Relaxed structures from a DFT study of Ge on P's site at the P core of the 30° Shockley partial in InP (F-43m)

They can include metastable forms and reference structures, such as a clean host or a free molecule. Learned potentials proposed many of the starting structures, and made any amorphous part.

The defect in the dipole's cell (GeIn288P287, net moment 1 μB), relaxed in r2SCAN:
576
Lattice="22.3452 -20.4671 0.9988 21.172 20.4671 -0.9253 0 0 16.707" pbc="T T T"
P 13.007 9.79 -0.405
In 27.545 7.224 -0.252
P 27.514 9.775 -0.255
In 15.434 10.63 -0.278
In 29.909 10.647 -0.342
P 15.466 13.195 -0.255
P 17.899 6.391 -0.227
P 25.143 6.374 -0.192
In 20.315 7.229 -0.191
P 20.287 9.785 -0.208
In 22.7 10.632 -0.202
P 22.701 13.187 -0.165
In 17.892 14.041 -0.177
In 25.108 14.043 -0.198
In 25.213 3.821 -0.129
P 17.963 16.601 -0.086
P 25.139 16.595 -0.116
In 20.39 17.469 -0.062
In 15.86 0.438 0.024
In 22.941 0.415 0.03
P 13.532 -0.461 0.127
In 27.994 -2.985 0.243
In 13.517 -3.015 0.294
P 30.527 -7.232 0.395
P 32.972 -3.749 0.378
In 11.184 -6.564 0.47
In 32.947 -6.335 0.488
P 11.215 -4.067 0.493
P 8.741 -7.286 0.621
In 6.362 -2.984 0.753
In 35.413 -2.948 0.84
P 6.386 -0.428 0.876
In 4.06 0.459 0.976
P 42.946 -0.438 1.091
In 40.556 0.427 1.152
P 4.405 2.999 1.245
P 35.626 -0.406 1.26
In 6.862 3.826 1.317
P 6.92 6.39 1.422
In 35.943 3.902 1.512
P 35.974 6.445 1.554
In 9.361 7.2 1.619
Ge 9.984 -0.613 1.706
P 11.924 2.955 1.723
P 33.535 3.136 1.705
In 31.144 7.292 1.703
P 31.132 9.831 1.73
In 11.794 10.665 1.666
In 14.315 3.849 1.844
P 14.258 6.406 1.764
P 28.762 6.389 1.831
P 16.659 9.798 1.822
In 26.306 10.62 1.84
In 28.815 3.835 1.896
P 21.524 6.375 1.906
In 16.678 7.241 1.851
In 23.933 7.221 1.897
P 23.899 9.774 1.884
In 19.079 10.638 1.879
P 19.095 13.196 1.916
P 26.295 13.168 1.876
In 21.511 14.049 1.933
P 31.288 -0.454 2.027
P 19.186 2.976 1.956
P 26.425 2.969 1.964
In 21.595 3.821 1.973
P 21.568 16.606 2.023
In 23.983 17.473 1.995
P 24.179 -0.443 2.116
In 19.349 0.426 2.136
In 26.572 0.417 2.083
In 21.939 -16.618 2.245
P 16.954 -0.423 2.182
In 12.266 0.426 2.158
P 19.528 -17.482 2.29
P 22.006 -14.06 2.333
In 24.425 -13.211 2.341
In 21.993 -6.391 2.341
P 21.928 -3.836 2.265
In 17.091 -2.976 2.299
In 24.339 -2.994 2.275
In 33.532 0.668 2.265
In 17.207 -13.184 2.393
P 24.445 -10.65 2.373
P 17.203 -10.633 2.423
In 19.612 -9.788 2.375
In 26.867 -9.808 2.419
P 19.583 -7.234 2.357
P 26.856 -7.247 2.388
In 14.745 -6.392 2.445
P 14.7 -3.84 2.403
P 29.234 -3.839 2.364
In 31.656 -2.972 2.41
In 29.278 -6.401 2.464
In 9.952 -3.086 2.497
P 31.727 -10.687 2.563
In 12.377 -9.815 2.563
P 12.357 -7.274 2.602
P 34.163 -7.223 2.602
In 7.522 -6.449 2.718
In 36.598 -6.408 2.823
P 7.55 -3.919 2.784
In 7.858 0.436 2.833
P 36.659 -3.844 2.91
In 39.108 -3.014 3.01
P 2.966 -0.434 3.092
P 39.366 -0.462 3.227
In 0.582 0.435 3.152
In 36.992 0.391 3.322
P 8.105 2.96 3.409
P 37.107 2.965 3.561
In 10.573 3.719 3.731
P 10.584 6.312 3.731
In 34.778 7.275 3.66
In 32.361 3.999 3.81
P 32.347 6.519 3.796
In 12.998 7.212 3.833
P 13.006 9.789 3.775
In 29.927 10.656 3.833
In 27.554 7.239 3.922
P 27.525 9.79 3.92
In 15.431 10.635 3.901
P 15.456 13.201 3.925
P 15.535 2.974 3.97
P 30.028 2.975 3.973
In 17.955 3.82 4.029
In 25.215 3.825 4.045
P 17.892 6.379 3.952
P 25.152 6.379 3.983
In 20.309 7.225 3.989
P 20.288 9.783 3.969
In 22.701 10.636 3.975
P 22.715 13.195 4.011
In 17.883 14.04 4.006
In 25.126 14.056 3.976
In 30.106 0.404 4.133
P 22.818 2.97 4.069
P 17.944 16.599 4.105
P 25.189 16.615 4.059
In 20.368 17.464 4.12
P 27.731 -0.455 4.209
P 20.59 -0.436 4.212
In 15.687 0.427 4.248
In 22.98 0.419 4.198
P 23.127 -17.474 4.332
In 25.554 -16.615 4.338
In 20.717 -2.988 4.348
In 18.33 -16.62 4.389
P 25.629 -14.055 4.434
In 20.802 -13.205 4.427
P 23.208 -7.242 4.437
In 18.375 -6.39 4.448
P 18.317 -3.837 4.378
P 25.564 -3.847 4.383
In 27.981 -3 4.427
P 13.271 -0.426 4.381
P 18.392 -14.06 4.468
In 28.056 -13.211 4.502
P 20.814 -10.646 4.461
P 28.089 -10.646 4.519
In 16.002 -9.791 4.523
In 23.229 -9.8 4.457
P 15.974 -7.243 4.514
In 25.626 -6.404 4.466
In 13.467 -2.978 4.475
P 13.604 -10.655 4.618
In 30.518 -9.803 4.632
P 30.53 -7.227 4.572
P 32.986 -3.744 4.553
In 11.121 -6.37 4.674
In 32.951 -6.332 4.664
P 11.065 -3.801 4.692
P 8.735 -7.265 4.796
In 6.438 -2.994 4.895
In 35.449 -2.989 5.005
P 6.702 -0.429 4.997
In 4.279 0.43 5.138
In 33.565 0.661 5.199
P 42.876 -0.443 5.284
P 35.809 -0.47 5.435
In 40.494 0.432 5.36
P 4.437 2.988 5.416
In 6.875 3.841 5.475
P 6.926 6.4 5.598
In 35.964 3.904 5.664
P 35.98 6.445 5.735
In 9.364 7.205 5.786
In 11.795 10.668 5.842
P 11.835 2.885 5.918
P 33.567 3.112 5.859
P 14.229 6.357 5.944
In 31.139 7.299 5.906
P 31.131 9.837 5.915
In 14.267 3.789 6.027
In 28.807 3.84 6.043
P 28.758 6.393 6.006
In 16.654 7.213 6.026
P 16.649 9.777 5.996
In 26.312 10.627 6.016
P 19.196 2.977 6.13
P 26.419 2.969 6.14
In 21.603 3.824 6.148
P 21.529 6.378 6.081
In 23.938 7.225 6.07
P 23.904 9.779 6.06
In 19.07 10.625 6.054
P 19.094 13.185 6.088
P 26.301 13.178 6.056
In 21.51 14.044 6.104
P 31.457 -0.395 6.201
P 21.571 16.602 6.19
In 23.984 17.479 6.154
P 16.992 -0.437 6.294
P 24.159 -0.445 6.312
In 19.377 0.426 6.278
In 26.546 0.417 6.289
In 21.927 -16.614 6.425
P 19.513 -17.479 6.469
P 22.001 -14.056 6.511
In 24.419 -13.2 6.519
P 24.446 -10.641 6.549
P 19.582 -7.235 6.541
In 21.993 -6.393 6.522
P 14.713 -3.857 6.532
P 21.927 -3.838 6.451
P 29.256 -3.82 6.538
In 17.102 -2.988 6.457
In 24.337 -2.996 6.457
In 17.212 -13.183 6.57
P 17.205 -10.632 6.607
In 19.613 -9.789 6.555
In 26.869 -9.799 6.6
P 26.864 -7.237 6.565
In 14.759 -6.408 6.604
In 29.288 -6.386 6.641
In 31.678 -2.93 6.58
In 12.116 0.398 6.553
P 31.728 -10.684 6.739
In 12.38 -9.828 6.703
P 12.367 -7.288 6.701
P 34.161 -7.221 6.781
In 7.531 -6.445 6.901
In 9.936 -3.11 6.905
In 36.595 -6.405 7.011
P 7.529 -3.9 6.993
P 36.645 -3.841 7.114
In 39.088 -2.996 7.198
P 2.989 -0.426 7.19
In 7.675 0.44 7.217
In 0.6 0.437 7.276
P 39.29 -0.44 7.441
In 36.905 0.465 7.569
P 8.085 2.963 7.583
P 9.933 -0.632 7.731
P 37.098 3.012 7.751
In 34.766 7.283 7.837
In 10.558 3.735 7.938
P 10.573 6.319 7.907
P 13.005 9.785 7.949
In 32.36 3.903 7.961
P 32.358 6.452 7.965
In 12.994 7.209 8.01
In 29.91 10.649 8.013
P 15.554 2.974 8.14
P 30 3.002 8.141
P 17.895 6.387 8.126
In 27.547 7.227 8.102
P 20.285 9.783 8.146
P 27.515 9.779 8.098
In 15.433 10.627 8.076
P 15.465 13.192 8.099
In 30.186 0.461 8.246
P 22.814 2.968 8.249
In 17.965 3.834 8.198
In 25.215 3.823 8.225
P 25.144 6.376 8.162
In 20.312 7.227 8.163
In 22.699 10.63 8.151
P 22.701 13.186 8.189
In 17.89 14.039 8.178
In 25.109 14.039 8.154
P 25.131 16.593 8.237
P 17.961 16.599 8.268
In 20.387 17.468 8.293
P 20.549 -0.432 8.402
P 27.799 -0.436 8.364
In 15.86 0.439 8.389
In 22.947 0.415 8.386
P 23.133 -17.474 8.501
In 25.559 -16.614 8.501
In 20.704 -2.985 8.527
P 13.524 -0.482 8.494
In 18.335 -16.613 8.574
P 18.394 -14.055 8.648
P 25.629 -14.055 8.603
In 20.804 -13.202 8.607
P 20.82 -10.645 8.639
In 23.233 -9.797 8.637
P 23.216 -7.239 8.614
In 18.365 -6.388 8.628
In 25.633 -6.397 8.642
P 18.3 -3.833 8.561
P 25.578 -3.838 8.558
In 13.551 -3.037 8.645
In 27.994 -2.985 8.597
In 28.057 -13.215 8.68
P 28.088 -10.649 8.699
In 15.989 -9.791 8.702
P 15.959 -7.238 8.698
P 30.526 -7.23 8.75
P 32.971 -3.748 8.731
P 13.581 -10.635 8.798
In 30.516 -9.807 8.809
In 11.181 -6.567 8.834
In 32.946 -6.334 8.842
P 11.229 -4.053 8.846
P 8.739 -7.28 8.973
In 6.353 -3.005 9.089
In 35.413 -2.948 9.194
P 6.392 -0.442 9.222
In 4.059 0.467 9.343
P 42.941 -0.439 9.446
In 40.552 0.428 9.506
P 35.626 -0.406 9.613
P 4.406 3.003 9.6
In 6.864 3.826 9.666
P 6.92 6.386 9.78
In 35.944 3.899 9.865
P 35.976 6.441 9.907
P 9.974 -0.641 9.977
In 9.36 7.199 9.972
In 11.794 10.663 10.019
P 11.89 2.918 10.071
P 33.535 3.136 10.059
P 14.243 6.379 10.118
In 31.145 7.293 10.057
P 31.133 9.834 10.084
In 14.3 3.819 10.198
In 28.816 3.836 10.249
P 28.763 6.391 10.185
In 16.666 7.225 10.205
P 16.653 9.785 10.176
P 23.905 9.781 10.237
In 19.073 10.631 10.233
In 26.313 10.632 10.194
P 26.308 13.185 10.229
P 19.186 2.976 10.308
P 26.427 2.97 10.317
In 21.596 3.823 10.326
P 21.526 6.378 10.259
In 23.935 7.226 10.25
P 19.092 13.19 10.269
In 21.508 14.044 10.287
P 31.288 -0.455 10.382
In 26.576 0.418 10.437
P 21.565 16.602 10.377
In 23.979 17.469 10.351
P 16.954 -0.427 10.538
P 24.183 -0.442 10.471
In 12.244 0.404 10.495
In 19.35 0.427 10.491
P 19.526 -17.482 10.644
In 21.937 -16.617 10.601
P 21.931 -3.837 10.62
In 24.342 -2.994 10.63
In 33.531 0.667 10.618
P 22.004 -14.059 10.688
In 17.208 -13.185 10.747
In 24.422 -13.209 10.697
P 24.444 -10.649 10.728
In 19.613 -9.79 10.728
P 19.586 -7.236 10.712
P 26.855 -7.245 10.744
In 21.996 -6.391 10.695
P 29.234 -3.838 10.718
In 17.103 -2.98 10.653
P 17.205 -10.635 10.778
In 26.864 -9.805 10.778
In 14.755 -6.402 10.799
In 29.277 -6.4 10.819
P 14.712 -3.848 10.76
In 9.968 -3.106 10.829
In 31.656 -2.972 10.764
P 31.725 -10.689 10.917
In 12.379 -9.819 10.915
P 12.362 -7.275 10.956
P 34.162 -7.225 10.956
In 7.538 -6.431 11.072
P 7.56 -3.882 11.131
In 36.597 -6.41 11.177
In 7.819 0.423 11.158
P 36.657 -3.846 11.263
In 39.106 -3.015 11.363
P 2.958 -0.438 11.445
In 0.574 0.436 11.505
P 39.362 -0.463 11.58
In 36.989 0.39 11.676
P 8.137 2.925 11.739
P 37.106 2.965 11.916
In 34.779 7.272 12.012
In 10.598 3.719 12.107
P 10.583 6.307 12.082
P 32.347 6.519 12.149
P 13.005 9.784 12.127
In 32.361 3.999 12.163
In 13 7.206 12.19
In 29.927 10.663 12.186
P 15.528 2.97 12.324
P 30.028 2.975 12.327
P 17.888 6.375 12.305
P 25.153 6.381 12.336
In 20.306 7.223 12.341
In 27.555 7.243 12.275
P 20.287 9.781 12.322
P 27.526 9.795 12.274
In 15.43 10.632 12.254
In 22.701 10.635 12.329
P 15.455 13.198 12.278
In 25.128 14.054 12.333
P 22.818 2.971 12.421
In 17.952 3.816 12.381
In 25.216 3.826 12.398
P 22.716 13.194 12.364
In 17.882 14.038 12.36
P 25.19 16.614 12.411
In 30.106 0.404 12.488
P 17.943 16.597 12.458
In 20.367 17.462 12.474
P 27.732 -0.455 12.564
P 20.593 -0.436 12.563
In 15.662 0.422 12.588
In 22.983 0.421 12.55
P 23.128 -17.474 12.687
In 18.329 -16.62 12.743
In 25.554 -16.615 12.697
P 18.319 -3.839 12.736
P 25.564 -3.846 12.738
In 20.719 -2.988 12.703
P 13.23 -0.435 12.715
P 18.39 -14.06 12.824
P 25.627 -14.056 12.789
In 20.8 -13.204 12.782
P 20.813 -10.646 12.816
In 23.228 -9.799 12.813
P 23.208 -7.241 12.792
In 18.378 -6.391 12.802
In 25.626 -6.402 12.821
In 13.474 -2.987 12.827
In 27.982 -3 12.781
In 28.056 -13.216 12.861
P 28.089 -10.65 12.874
In 16.004 -9.793 12.877
P 15.977 -7.244 12.872
P 30.529 -7.229 12.925
P 32.985 -3.745 12.907
P 13.607 -10.659 12.969
In 30.517 -9.805 12.986
In 11.12 -6.362 13.018
In 32.95 -6.333 13.017
P 11.062 -3.782 13.033
P 8.735 -7.255 13.152
In 6.437 -2.995 13.266
P 6.71 -0.435 13.34
In 35.448 -2.99 13.359
In 4.278 0.427 13.482
P 42.869 -0.444 13.634
In 33.564 0.661 13.554
In 40.489 0.432 13.712
P 35.808 -0.47 13.789
P 4.445 2.982 13.767
In 6.893 3.804 13.833
P 6.933 6.373 13.942
In 35.963 3.904 14.019
P 35.979 6.446 14.089
In 9.366 7.198 14.144
P 33.567 3.112 14.212
In 11.794 10.666 14.195
P 11.849 2.888 14.277
P 14.232 6.36 14.3
In 31.139 7.301 14.258
P 16.65 9.778 14.349
P 31.131 9.838 14.266
In 14.274 3.792 14.39
In 28.807 3.84 14.396
P 21.529 6.378 14.433
P 28.757 6.394 14.359
In 16.657 7.215 14.381
In 23.938 7.225 14.423
P 23.904 9.779 14.413
In 19.072 10.626 14.408
In 26.311 10.627 14.371
P 19.095 13.185 14.441
P 26.302 13.178 14.412
P 19.195 2.977 14.482
P 26.419 2.969 14.493
In 21.602 3.823 14.5
In 21.511 14.044 14.458
P 21.573 16.602 14.542
In 23.988 17.477 14.511
P 16.983 -0.434 14.628
P 31.457 -0.395 14.555
In 19.37 0.427 14.622
In 26.546 0.418 14.643
P 24.159 -0.444 14.665
P 19.513 -17.479 14.823
In 21.926 -16.613 14.78
P 21.926 -3.837 14.807
In 17.094 -2.986 14.809
In 24.336 -2.995 14.812
P 22 -14.056 14.864
In 17.211 -13.182 14.925
In 24.417 -13.2 14.874
P 24.445 -10.641 14.903
In 19.612 -9.788 14.91
P 19.581 -7.234 14.897
P 26.864 -7.237 14.919
In 21.992 -6.392 14.877
P 14.704 -3.85 14.894
P 29.256 -3.82 14.892
In 31.678 -2.93 14.934
In 12.077 0.388 14.899
P 17.204 -10.632 14.963
In 12.38 -9.828 15.049
In 26.869 -9.8 14.953
P 12.366 -7.289 15.041
In 14.755 -6.401 14.957
In 29.288 -6.387 14.994
P 31.728 -10.689 15.091
P 34.161 -7.223 15.134
In 7.531 -6.438 15.264
In 9.934 -3.087 15.261
In 36.594 -6.406 15.364
P 7.53 -3.898 15.356
P 36.644 -3.842 15.467
P 2.982 -0.428 15.53
In 39.088 -2.996 15.551
In 0.597 0.437 15.621
In 7.694 0.426 15.573
P 39.29 -0.44 15.795
In 36.905 0.466 15.924
P 8.097 2.956 15.947
P 9.942 -0.629 16
P 37.097 3.012 16.105
In 34.764 7.287 16.19
In 10.574 3.733 16.306
In 32.359 3.904 16.314
P 10.577 6.32 16.262
P 32.357 6.453 16.317
In 12.996 7.214 16.365
P 15.562 2.979 16.497
P 29.999 3.002 16.494
In 30.185 0.461 16.6
P 22.812 2.967 16.602
In 17.969 3.837 16.552
P 20.541 -0.431 16.749
P 27.798 -0.436 16.717
P 23.136 -17.474 16.851
In 18.335 -16.613 16.928
In 25.564 -16.617 16.855
P 18.292 -3.829 16.914
P 25.577 -3.838 16.912
In 20.697 -2.983 16.88
P 18.394 -14.055 17.002
P 25.632 -14.057 16.953
In 20.804 -13.202 16.962
In 28.063 -13.225 17.025
P 28.09 -10.657 17.046
P 20.819 -10.644 16.993
In 23.233 -9.797 16.991
P 23.215 -7.239 16.968
In 18.359 -6.384 16.982
In 25.633 -6.397 16.995
P 13.577 -10.63 17.149
In 15.985 -9.786 17.055
P 15.953 -7.233 17.052
In 30.517 -9.809 17.161
